Relaxed structures from a DFT study of OH adsorbed on Rh(111) precovered with 11.9 O per nm²

They can include metastable forms and reference structures, such as a clean host or a free molecule. Learned potentials proposed many of the starting structures, and made any amorphous part.

A slab (HO13Rh64), relaxed in rev-vdW-DF2 with the first 32 atoms held:
78
Lattice="10.7803 0 0 -5.3901 9.336 0 0 0 22.5" pbc="T T F"
Rh 0 1.556 6
Rh 2.695 1.556 6
Rh 5.39 1.556 6
Rh 8.085 1.556 6
Rh -1.347 3.89 6
Rh 1.347 3.89 6
Rh 4.043 3.89 6
Rh 6.738 3.89 6
Rh -2.695 6.224 6
Rh 0 6.224 6
Rh 2.695 6.224 6
Rh 5.39 6.224 6
Rh -4.043 8.558 6
Rh -1.348 8.558 6
Rh 1.348 8.558 6
Rh 4.043 8.558 6
Rh 1.347 0.778 8.2
Rh 4.043 0.778 8.2
Rh 6.738 0.778 8.2
Rh 9.433 0.778 8.2
Rh 0 3.112 8.2
Rh 2.695 3.112 8.2
Rh 5.39 3.112 8.2
Rh 8.085 3.112 8.2
Rh -1.347 5.446 8.2
Rh 1.347 5.446 8.2
Rh 4.043 5.446 8.2
Rh 6.738 5.446 8.2
Rh -2.695 7.78 8.2
Rh 0 7.78 8.2
Rh 2.695 7.78 8.2
Rh 5.39 7.78 8.2
Rh 2.69 4.67 10.307
Rh 5.378 0.012 10.393
Rh -1.343 2.332 10.35
Rh 1.349 2.334 10.376
Rh 4.045 2.331 10.383
Rh 6.75 2.326 10.4
Rh -0.006 4.669 10.381
Rh 5.394 4.667 10.382
Rh 8.068 4.671 10.393
Rh -4.04 7.003 10.398
Rh -1.353 7.005 10.39
Rh 1.343 7.006 10.381
Rh 4.042 7 10.376
Rh -5.384 9.332 10.371
Rh -2.695 9.333 10.398
Rh 2.698 9.332 10.351
Rh 8.118 1.536 12.601
Rh -0.052 1.624 12.59
Rh 5.457 1.614 12.644
Rh -1.353 3.845 12.589
Rh 6.72 3.802 12.644
Rh 1.332 3.897 12.613
Rh 4.03 3.897 12.595
Rh 2.681 6.233 12.613
Rh 1.383 8.585 12.59
Rh 3.957 8.568 12.59
Rh 2.658 1.571 12.717
Rh -2.703 6.199 12.734
Rh -0.013 6.231 12.722
Rh 5.358 6.247 12.717
Rh -1.33 8.576 12.735
Rh -4.116 8.599 12.771
O 4.12 0.854 13.844
O 2.688 3.15 13.846
O 6.711 5.34 13.843
O 1.361 5.437 13.84
O 4.005 5.431 13.846
O 8.026 0.012 13.895
O 1.22 0.877 13.886
O 9.392 2.378 13.895
O -1.346 5.332 13.873
O -2.713 7.789 13.892
O 0.098 7.835 13.873
O 5.24 7.839 13.886
O 6.261 2.609 14.299
H 5.552 3.019 14.843

A slab (HO13Rh64), relaxed in rev-vdW-DF2 with the first 32 atoms held:
78
Lattice="10.7803 0 0 -5.3901 9.336 0 0 0 22.5" pbc="T T F"
Rh 0 1.556 6
Rh 2.695 1.556 6
Rh 5.39 1.556 6
Rh 8.085 1.556 6
Rh -1.347 3.89 6
Rh 1.347 3.89 6
Rh 4.043 3.89 6
Rh 6.738 3.89 6
Rh -2.695 6.224 6
Rh 0 6.224 6
Rh 2.695 6.224 6
Rh 5.39 6.224 6
Rh -4.043 8.558 6
Rh -1.348 8.558 6
Rh 1.348 8.558 6
Rh 4.043 8.558 6
Rh 1.347 0.778 8.2
Rh 4.043 0.778 8.2
Rh 6.738 0.778 8.2
Rh 9.433 0.778 8.2
Rh 0 3.112 8.2
Rh 2.695 3.112 8.2
Rh 5.39 3.112 8.2
Rh 8.085 3.112 8.2
Rh -1.347 5.446 8.2
Rh 1.347 5.446 8.2
Rh 4.043 5.446 8.2
Rh 6.738 5.446 8.2
Rh -2.695 7.78 8.2
Rh 0 7.78 8.2
Rh 2.695 7.78 8.2
Rh 5.39 7.78 8.2
Rh 2.707 0.007 10.371
Rh 5.392 0 10.388
Rh 8.074 0.006 10.365
Rh -1.346 2.343 10.402
Rh 1.345 2.323 10.359
Rh 4.046 2.332 10.391
Rh 6.739 2.332 10.388
Rh 0.001 4.667 10.355
Rh 2.704 4.675 10.359
Rh 5.39 4.654 10.371
Rh 8.085 4.666 10.381
Rh -1.346 7.003 10.381
Rh 1.34 6.996 10.402
Rh 4.056 7.011 10.364
Rh 6.734 7.004 10.361
Rh 5.39 9.319 10.364
Rh 1.322 3.905 12.475
Rh -0.003 1.568 12.585
Rh -2.683 6.217 12.551
Rh 2.683 6.221 12.585
Rh 5.39 6.282 12.638
Rh -4.093 8.529 12.638
Rh 4.092 8.529 12.631
Rh 5.381 1.561 12.711
Rh 8.116 1.555 12.717
Rh -1.223 3.918 12.651
Rh 6.736 3.93 12.722
Rh 0.038 6.102 12.651
Rh -1.383 8.539 12.722
Rh 1.364 8.533 12.717
Rh 2.647 1.576 12.755
Rh 4 3.922 12.755
O 9.506 0.76 13.85
O 8.206 3.183 13.831
O -0.001 7.64 13.831
O 2.747 7.726 13.85
O 1.251 0.758 13.861
O 4.03 0.776 13.889
O 6.749 0.771 13.873
O 5.386 3.124 13.889
O 2.5 3.225 13.872
O 4.011 5.539 13.86
O 6.774 5.527 13.852
O -2.747 7.708 13.852
O -0.437 4.92 14.309
H -1.149 5.332 14.849

A slab (HO13Rh64), relaxed in rev-vdW-DF2 with the first 32 atoms held:
78
Lattice="10.7803 0 0 -5.3901 9.336 0 0 0 22.5" pbc="T T F"
Rh 0 1.556 6
Rh 2.695 1.556 6
Rh 5.39 1.556 6
Rh 8.085 1.556 6
Rh -1.347 3.89 6
Rh 1.347 3.89 6
Rh 4.043 3.89 6
Rh 6.738 3.89 6
Rh -2.695 6.224 6
Rh 0 6.224 6
Rh 2.695 6.224 6
Rh 5.39 6.224 6
Rh -4.043 8.558 6
Rh -1.348 8.558 6
Rh 1.348 8.558 6
Rh 4.043 8.558 6
Rh 1.347 0.778 8.2
Rh 4.043 0.778 8.2
Rh 6.738 0.778 8.2
Rh 9.433 0.778 8.2
Rh 0 3.112 8.2
Rh 2.695 3.112 8.2
Rh 5.39 3.112 8.2
Rh 8.085 3.112 8.2
Rh -1.347 5.446 8.2
Rh 1.347 5.446 8.2
Rh 4.043 5.446 8.2
Rh 6.738 5.446 8.2
Rh -2.695 7.78 8.2
Rh 0 7.78 8.2
Rh 2.695 7.78 8.2
Rh 5.39 7.78 8.2
Rh 4.055 6.995 10.349
Rh 0.006 0.005 10.404
Rh -1.345 2.332 10.356
Rh 1.349 2.325 10.352
Rh 4.044 2.333 10.392
Rh 6.732 2.344 10.356
Rh -2.686 4.661 10.4
Rh -0.002 4.674 10.372
Rh 2.692 4.677 10.363
Rh 5.385 4.671 10.376
Rh -4.033 7.001 10.397
Rh -1.354 7.006 10.369
Rh 1.351 6.999 10.381
Rh -2.688 9.335 10.392
Rh 0.003 9.333 10.379
Rh 2.707 9.324 10.355
Rh 8.101 1.569 12.479
Rh 1.308 3.909 12.482
Rh -0.137 1.574 12.64
Rh -1.355 3.773 12.636
Rh 6.753 3.868 12.607
Rh 0.073 6.172 12.605
Rh 2.65 6.217 12.627
Rh 4.029 8.572 12.61
Rh 2.641 1.602 12.735
Rh 5.409 1.566 12.708
Rh -2.657 6.176 12.723
Rh -1.346 8.546 12.724
Rh -4.066 8.56 12.715
Rh 1.361 8.577 12.696
Rh 3.988 3.888 12.771
Rh 5.378 6.211 12.803
O 1.207 0.836 13.836
O 6.892 0.86 13.84
O -1.227 5.316 13.822
O 2.716 7.78 13.839
O 4.038 0.795 13.884
O 5.454 3.126 13.869
O 2.471 3.211 13.885
O 6.794 5.34 13.893
O 3.929 5.463 13.904
O 0.04 7.691 13.855
O -2.701 7.756 13.878
O 5.33 7.853 13.887
O -0.921 2.59 14.297
H -0.206 2.99 14.839

A slab (HO13Rh64), relaxed in rev-vdW-DF2 with the first 32 atoms held:
78
Lattice="10.7803 0 0 -5.3901 9.336 0 0 0 22.5" pbc="T T F"
Rh 0 1.556 6
Rh 2.695 1.556 6
Rh 5.39 1.556 6
Rh 8.085 1.556 6
Rh -1.347 3.89 6
Rh 1.347 3.89 6
Rh 4.043 3.89 6
Rh 6.738 3.89 6
Rh -2.695 6.224 6
Rh 0 6.224 6
Rh 2.695 6.224 6
Rh 5.39 6.224 6
Rh -4.043 8.558 6
Rh -1.348 8.558 6
Rh 1.348 8.558 6
Rh 4.043 8.558 6
Rh 1.347 0.778 8.2
Rh 4.043 0.778 8.2
Rh 6.738 0.778 8.2
Rh 9.433 0.778 8.2
Rh 0 3.112 8.2
Rh 2.695 3.112 8.2
Rh 5.39 3.112 8.2
Rh 8.085 3.112 8.2
Rh -1.347 5.446 8.2
Rh 1.347 5.446 8.2
Rh 4.043 5.446 8.2
Rh 6.738 5.446 8.2
Rh -2.695 7.78 8.2
Rh 0 7.78 8.2
Rh 2.695 7.78 8.2
Rh 5.39 7.78 8.2
Rh 8.078 0 10.367
Rh -1.344 2.332 10.375
Rh 1.361 2.334 10.366
Rh 4.049 2.338 10.393
Rh 6.74 2.335 10.383
Rh -2.684 4.675 10.373
Rh -0.003 4.671 10.371
Rh 2.713 4.657 10.384
Rh 5.398 4.656 10.351
Rh -4.035 7.012 10.374
Rh -1.345 6.997 10.42
Rh 1.34 6.998 10.375
Rh 4.048 6.996 10.354
Rh -5.385 9.328 10.376
Rh -2.684 9.329 10.354
Rh 0.002 9.322 10.384
Rh 5.34 6.21 12.505
Rh 2.703 1.611 12.605
Rh 5.373 1.609 12.605
Rh 1.394 3.87 12.585
Rh 4.027 3.889 12.6
Rh 6.639 3.905 12.595
Rh 2.766 6.19 12.588
Rh 4.095 8.482 12.592
Rh -4.087 8.555 12.627
Rh 8.065 1.547 12.699
Rh 0.007 1.559 12.654
Rh -1.372 3.899 12.741
Rh -2.773 6.228 12.79
Rh 0.019 6.213 12.776
Rh 1.377 8.537 12.798
Rh -1.377 8.595 12.836
O 9.464 0.691 13.814
O 1.377 0.797 13.819
O 0.084 3.112 13.841
O 7.96 3.14 13.848
O 1.503 5.369 13.837
O 6.68 0.852 13.875
O 4.033 0.957 13.876
O -1.375 5.438 13.918
O 6.488 5.444 13.881
O 2.858 7.671 13.879
O -2.837 7.811 13.925
O 0.011 7.772 13.956
O 4.032 3.895 14.537
H 4.803 4.388 14.889

A slab (HO13Rh64), relaxed in rev-vdW-DF2 with the first 32 atoms held:
78
Lattice="10.7803 0 0 -5.3901 9.336 0 0 0 22.5" pbc="T T F"
Rh 0 1.556 6
Rh 2.695 1.556 6
Rh 5.39 1.556 6
Rh 8.085 1.556 6
Rh -1.347 3.89 6
Rh 1.347 3.89 6
Rh 4.043 3.89 6
Rh 6.738 3.89 6
Rh -2.695 6.224 6
Rh 0 6.224 6
Rh 2.695 6.224 6
Rh 5.39 6.224 6
Rh -4.043 8.558 6
Rh -1.348 8.558 6
Rh 1.348 8.558 6
Rh 4.043 8.558 6
Rh 1.347 0.778 8.2
Rh 4.043 0.778 8.2
Rh 6.738 0.778 8.2
Rh 9.433 0.778 8.2
Rh 0 3.112 8.2
Rh 2.695 3.112 8.2
Rh 5.39 3.112 8.2
Rh 8.085 3.112 8.2
Rh -1.347 5.446 8.2
Rh 1.347 5.446 8.2
Rh 4.043 5.446 8.2
Rh 6.738 5.446 8.2
Rh -2.695 7.78 8.2
Rh 0 7.78 8.2
Rh 2.695 7.78 8.2
Rh 5.39 7.78 8.2
Rh 2.694 4.668 10.308
Rh 0.005 0 10.373
Rh 5.398 0.001 10.371
Rh 8.092 0.005 10.374
Rh -1.347 2.333 10.367
Rh 1.352 2.334 10.385
Rh 4.047 2.331 10.377
Rh 6.748 2.346 10.396
Rh 0.005 4.668 10.382
Rh 5.394 4.665 10.394
Rh 8.079 4.67 10.36
Rh -4.034 7.002 10.395
Rh -1.337 7.007 10.364
Rh 1.359 7.002 10.382
Rh 4.064 6.987 10.404
Rh -2.689 9.333 10.395
Rh -2.666 6.205 12.534
Rh -0.061 1.618 12.573
Rh 5.418 1.593 12.575
Rh -1.368 3.855 12.589
Rh 1.33 3.891 12.618
Rh 4.031 3.884 12.596
Rh 6.729 3.871 12.635
Rh 2.67 6.23 12.607
Rh 1.402 8.573 12.583
Rh 3.978 8.555 12.589
Rh -4.098 8.587 12.742
Rh 2.678 1.549 12.75
Rh -0.031 6.216 12.773
Rh 5.454 6.207 12.796
Rh -1.324 8.593 12.757
Rh 8.092 1.529 12.946
O 2.688 3.146 13.849
O 4.007 5.438 13.831
O -2.724 7.705 13.839
O 1.217 0.853 13.874
O 4.139 0.861 13.882
O 6.604 2.408 13.934
O -1.439 5.349 13.859
O 1.366 5.43 13.856
O 0.105 7.843 13.876
O 5.266 7.837 13.886
O -1.232 2.434 13.958
O 2.688 9.169 13.971
O 6.54 5.171 14.267
H 5.852 4.807 14.871
